Relaxed point defects in ZnBe3Te4 (P-43m)

Each is one defect in a periodic cell, named by the atoms that it adds and removes. Nearby atoms may have rearranged, and its site needn't be the most stable one. Unless it was free, the lattice is the bulk crystal's, which may come from another functional.

F in place of one Te atom (Be18FTe23Zn6, charge +1), relaxed in r2SCAN:
48
Lattice="-5.7768 -5.7768 5.7768 -5.7768 5.7768 5.7768 -5.7768 0 -11.5537" pbc="T T T"
Te -7.339 -1.502 -9.957
Te -7.364 1.474 -7.213
Te -10.062 -1.654 -7.098
Zn -5.751 -0.04 -5.807
Be -8.716 2.898 -5.713
Be -8.529 -3.272 -5.435
F -9.032 -4.389 -4.401
Te -7.255 -1.519 -4.265
Te -10.096 1.512 -4.249
Be -5.728 -2.848 -2.874
Be -8.663 0.016 -2.927
Be -2.918 0.022 -2.895
Be -5.791 2.897 -2.887
Be -11.534 2.933 -2.843
Be -11.966 -2.557 -2.539
Te -10.013 4.449 -1.667
Te -10.026 -1.56 -1.567
Te -7.263 -4.227 -1.542
Te -15.838 -1.474 -1.47
Te -4.259 -1.475 -1.48
Te -13.03 1.481 -1.489
Te -7.302 1.518 -1.518
Be -8.689 2.979 -0.084
Be -8.668 -2.917 0.01
Zn -11.488 -0.025 -0.042
Zn -5.809 0.006 -0.012
Te -10.083 -4.278 1.49
Te -13.026 -1.482 1.455
Te -7.301 -1.487 1.5
Te -10.042 1.542 1.455
Te -7.307 4.299 1.495
Te -4.333 1.47 1.557
Be -14.305 0.344 2.502
Be -5.79 -2.848 2.919
Be -8.685 0.024 2.875
Be -5.827 2.896 2.897
Be -3.004 -0.051 2.996
Te -7.339 -4.208 4.291
Te -10.084 -1.486 4.28
Te -7.301 1.504 4.299
Zn -6.124 5.524 5.543
Be -8.762 -2.894 5.829
Zn -11.592 0.003 5.761
Zn -5.773 -0.004 5.775
Be -8.698 2.886 5.806
Te -7.366 -1.451 7.281
Te -10.118 1.522 7.287
Be -8.727 0.075 8.678

F in place of one Te atom (Be18FTe23Zn6, atomic moments summing to 0.4 μB), loosely relaxed in r2SCAN:
48
Lattice="-5.7768 -5.7768 5.7768 -5.7768 5.7768 5.7768 -5.7768 0 -11.5537" pbc="T T T"
Te -7.388 1.474 -7.245
Te -10.076 -1.669 -7.103
Zn -5.774 -0.025 -5.835
Be -8.739 2.919 -5.765
Zn -11.593 -5.546 -5.518
Be -8.533 -3.246 -5.481
F -8.922 -4.388 -4.415
Te -7.253 -1.513 -4.276
Te -10.103 1.51 -4.273
Be -5.743 -2.854 -2.877
Be -8.693 -0.009 -2.936
Be -2.913 0.014 -2.874
Be -11.566 2.946 -2.884
Be -5.805 2.883 -2.901
Be -11.847 -2.826 -2.815
Te -10.018 4.438 -1.672
Te -10.074 -1.61 -1.62
Te -7.265 -4.242 -1.537
Te -4.289 -1.469 -1.47
Te -13.024 1.481 -1.519
Te -7.319 1.498 -1.522
Te -15.927 -1.381 -1.373
Zn -11.495 -0.05 -0.08
Be -8.696 2.974 -0.085
Be -8.688 -2.911 -0.02
Zn -5.812 0.03 0.027
Te -13.025 -1.503 1.436
Te -10.061 1.526 1.44
Te -10.082 -4.287 1.482
Te -7.318 -1.497 1.498
Te -1.558 -1.478 1.542
Te -7.311 4.302 1.494
Te -4.332 1.499 1.588
Be -14.304 0.316 2.505
Be -5.833 -2.883 2.942
Be -8.695 0.024 2.873
Be -2.991 -0.095 2.987
Be -5.827 2.943 2.951
Te -7.329 -4.268 4.318
Te -10.099 -1.495 4.266
Te -7.31 1.5 4.305
Be -8.751 -2.904 5.792
Zn -11.578 0.005 5.77
Zn -5.804 -0.034 5.789
Be -8.696 2.901 5.805
Te -7.398 -1.478 7.281
Te -10.112 1.521 7.301
Be -8.747 0.027 8.708

F in place of one Te atom (Be36FTe47Zn12, charge -1), relaxed in r2SCAN:
96
Lattice="5.7768 11.5537 5.7768 5.7768 5.7768 -11.5537 -5.7768 11.5537 -5.7768" pbc="T T T"
Be -0.02 14.507 -14.46
Be 2.866 23.051 -14.431
Te 1.531 15.973 -13.209
Te 4.266 13.036 -13.048
Te 4.256 24.593 -13.049
Be 2.856 14.51 -11.642
Zn -0.014 17.3 -11.595
Be 2.843 20.197 -11.606
Zn 5.766 23.117 -11.534
Zn 5.598 6.822 -10.485
Te 4.176 10.084 -10.082
Te 7.27 13.019 -10.053
Te 1.471 13.102 -10.099
Te -1.521 15.814 -10.053
Te 4.265 15.826 -10.08
Te 1.48 18.804 -10.072
Te 4.237 21.587 -10.09
Te 7.279 18.814 -10.033
Te 7.265 24.624 -10.049
Be 5.563 8.458 -8.862
Be 2.846 11.583 -8.698
Be -0.012 14.446 -8.671
Be 5.769 14.422 -8.68
Be 2.881 17.318 -8.678
Be -0.009 20.188 -8.664
Be 5.744 20.208 -8.684
Be 2.876 23.095 -8.674
Be 8.636 23.1 -8.666
Be 8.693 17.329 -8.605
Te 7.198 9.891 -7.429
Te 1.522 10.024 -7.294
Te -1.455 12.987 -7.302
Te 4.268 13.035 -7.291
Te 1.498 15.824 -7.273
Te 7.265 15.811 -7.284
Te 4.257 18.816 -7.282
Te 1.486 21.592 -7.274
Te 7.214 21.615 -7.294
Te 4.254 24.627 -7.296
Te 4.173 7.235 -7.237
Te 10.082 18.793 -7.172
Zn 5.8 11.468 -5.859
Zn 0.056 11.509 -5.803
Be 2.894 14.424 -5.776
Be 8.687 14.467 -5.761
Zn 0.017 17.332 -5.751
Zn 5.772 17.316 -5.788
Be 2.878 20.201 -5.763
Be 8.611 20.22 -5.825
Zn 5.727 23.121 -5.777
Be 2.855 8.62 -5.732
Be -2.698 14.054 -5.476
F -3.042 12.9 -4.419
Te -1.447 10.011 -4.326
Te 4.281 10.031 -4.286
Te 1.513 13.036 -4.27
Te 7.268 13.016 -4.318
Te 4.272 15.816 -4.28
Te 10.08 15.908 -4.299
Te 7.257 18.805 -4.278
Te 4.259 21.591 -4.268
Te 1.487 7.206 -4.212
Te -1.459 15.8 -4.238
Te 1.494 18.842 -4.229
Be -2.686 11.845 -3.275
Be -0.003 8.632 -2.868
Be 2.898 11.526 -2.884
Be 5.76 14.392 -2.901
Be 8.613 17.247 -2.863
Be 2.901 17.324 -2.875
Be 5.769 20.195 -2.892
Be -0.009 2.842 -2.789
Be 2.864 5.667 -2.794
Be 0.068 14.467 -2.843
Be 0.041 20.281 -2.784
Be 2.834 23.017 -2.826
Te 4.265 7.246 -1.48
Te 1.508 10.028 -1.491
Te 4.269 13.029 -1.488
Te -1.464 13.074 -1.52
Te 1.537 15.843 -1.452
Te 7.218 15.78 -1.48
Te 4.267 18.83 -1.492
Te 1.547 4.096 -1.326
Te 1.399 21.743 -1.333
Be 2.834 20.253 -0.052
Zn 0.004 5.717 -0.009
Be 2.899 8.647 0.034
Zn 0.011 11.542 -0.007
Zn 5.777 11.54 0.025
Be 2.907 14.427 0.042
Be 8.629 14.403 0.021
Zn 5.742 17.312 0.02
Te 4.282 10.045 1.534
Te 7.266 13.024 1.545
Te 4.286 15.807 1.555

F in place of one Te atom (Be18FTe23Zn6, charge +1), relaxed in HSE06:
48
Lattice="-5.7768 -5.7768 5.7768 -5.7768 5.7768 5.7768 -5.7768 0 -11.5537" pbc="T T T"
Te -7.351 -1.512 -9.952
Te -7.378 1.479 -7.2
Te -10.044 -1.656 -7.115
Zn -5.747 -0.046 -5.809
Be -8.72 2.905 -5.71
Be -8.514 -3.272 -5.438
F -9.007 -4.387 -4.396
Te -7.261 -1.518 -4.255
Te -10.095 1.517 -4.248
Be -5.732 -2.846 -2.873
Be -8.667 0.02 -2.926
Be -2.921 0.021 -2.894
Be -5.792 2.898 -2.885
Be -11.534 2.937 -2.845
Be -11.991 -2.541 -2.522
Te -9.997 4.433 -1.673
Te -10.028 -1.561 -1.571
Te -7.262 -4.224 -1.539
Te -15.827 -1.488 -1.49
Te -4.259 -1.479 -1.484
Te -13.028 1.483 -1.498
Te -7.305 1.521 -1.519
Be -8.686 2.975 -0.079
Be -8.673 -2.917 0.009
Zn -11.481 -0.019 -0.037
Zn -5.818 0.003 -0.005
Te -10.083 -4.275 1.495
Te -13.027 -1.489 1.456
Te -7.311 -1.499 1.509
Te -10.04 1.551 1.463
Te -7.314 4.297 1.502
Te -4.332 1.478 1.556
Be -14.289 0.34 2.502
Be -5.789 -2.847 2.922
Be -8.685 0.026 2.873
Be -5.831 2.894 2.894
Be -3 -0.044 2.988
Te -7.344 -4.206 4.284
Te -10.073 -1.493 4.27
Te -7.308 1.509 4.295
Zn -6.125 5.509 5.536
Be -8.759 -2.892 5.827
Zn -11.589 -0.002 5.76
Zn -5.77 -0.008 5.765
Be -8.701 2.887 5.804
Te -7.38 -1.443 7.284
Te -10.117 1.529 7.291
Be -8.729 0.08 8.679

F in place of one Te atom (Be18FTe23Zn6, atomic moments summing to 0.4 μB), loosely relaxed in HSE06:
48
Lattice="-5.7768 -5.7768 5.7768 -5.7768 5.7768 5.7768 -5.7768 0 -11.5537" pbc="T T T"
Te -7.405 1.476 -7.239
Te -10.064 -1.677 -7.114
Zn -5.766 -0.023 -5.844
Be -8.745 2.924 -5.762
Zn -11.597 -5.535 -5.506
Be -8.516 -3.25 -5.481
F -8.897 -4.385 -4.408
Te -7.256 -1.51 -4.273
Te -10.102 1.514 -4.27
Be -5.745 -2.848 -2.879
Be -8.693 -0.005 -2.936
Be -2.912 0.017 -2.874
Be -11.564 2.946 -2.882
Be -5.802 2.884 -2.901
Be -11.873 -2.811 -2.799
Te -10.003 4.423 -1.681
Te -10.066 -1.616 -1.63
Te -7.26 -4.237 -1.537
Te -4.276 -1.479 -1.481
Te -13.024 1.48 -1.524
Te -7.321 1.505 -1.524
Te -15.921 -1.388 -1.382
Zn -11.492 -0.058 -0.087
Be -8.698 2.97 -0.08
Be -8.689 -2.911 -0.021
Zn -5.818 0.019 0.019
Te -13.026 -1.512 1.439
Te -10.065 1.529 1.444
Te -10.08 -4.284 1.484
Te -7.324 -1.504 1.505
Te -7.321 4.294 1.505
Te -1.565 -1.483 1.556
Te -4.34 1.5 1.585
Be -14.284 0.314 2.503
Be -5.83 -2.882 2.944
Be -8.696 0.026 2.87
Be -2.998 -0.091 2.986
Be -5.829 2.943 2.952
Te -7.337 -4.257 4.313
Te -10.093 -1.498 4.259
Te -7.317 1.506 4.3
Be -8.757 -2.901 5.794
Zn -11.582 0 5.776
Zn -5.801 -0.038 5.779
Be -8.695 2.903 5.809
Te -7.411 -1.472 7.282
Te -10.111 1.526 7.304
Be -8.752 0.03 8.711

F in place of one Te atom (Be18FTe23Zn6, charge -1), relaxed in HSE06:
48
Lattice="-5.7768 -5.7768 5.7768 -5.7768 5.7768 5.7768 -5.7768 0 -11.5537" pbc="T T T"
Be -8.767 -0.14 -8.551
Te -7.442 1.478 -7.24
Te -10.08 -1.703 -7.096
Te -10.205 4.418 -7.119
Zn -5.779 0.001 -5.879
Be -8.792 2.926 -5.813
Be -8.489 -3.267 -5.506
Zn -11.77 -4.728 -4.704
Te -7.239 -1.518 -4.294
Te -10.11 1.5 -4.275
Be -11.821 -3.089 -3.076
Be -8.709 -0.041 -2.945
Be -2.881 0.015 -2.856
Be -5.802 2.871 -2.933
Be -11.581 2.954 -2.915
Te -10.096 -1.684 -1.701
Te -10.002 4.42 -1.693
Te -7.244 -4.246 -1.551
Te -13.019 1.466 -1.554
Te -4.271 -1.491 -1.492
Te -7.321 1.488 -1.545
Zn -11.478 -0.102 -0.155
Be -8.695 -2.904 -0.059
Be -8.687 2.967 -0.094
Zn -5.813 0.01 0.016
F -14.598 1.361 1.337
Te -13.019 -1.536 1.397
Te -10.062 1.507 1.415
Te -10.056 -4.294 1.474
Te -7.323 -1.52 1.499
Te -1.521 -1.427 1.516
Te -7.305 4.285 1.497
Te -4.338 1.481 1.578
Be -14.238 0.301 2.472
Be -8.692 0.02 2.86
Be -11.508 2.917 2.875
Be -5.854 -2.919 2.968
Be -5.78 2.956 2.975
Te -10.104 -1.51 4.236
Te -7.31 1.498 4.289
Te -7.3 -4.307 4.364
Be -8.752 -2.901 5.765
Zn -5.837 -0.072 5.805
Zn -11.561 0.002 5.778
Be -8.664 2.92 5.816
Te -7.458 -1.477 7.3
Te -10.101 1.537 7.307
Be -8.797 -0.019 8.73
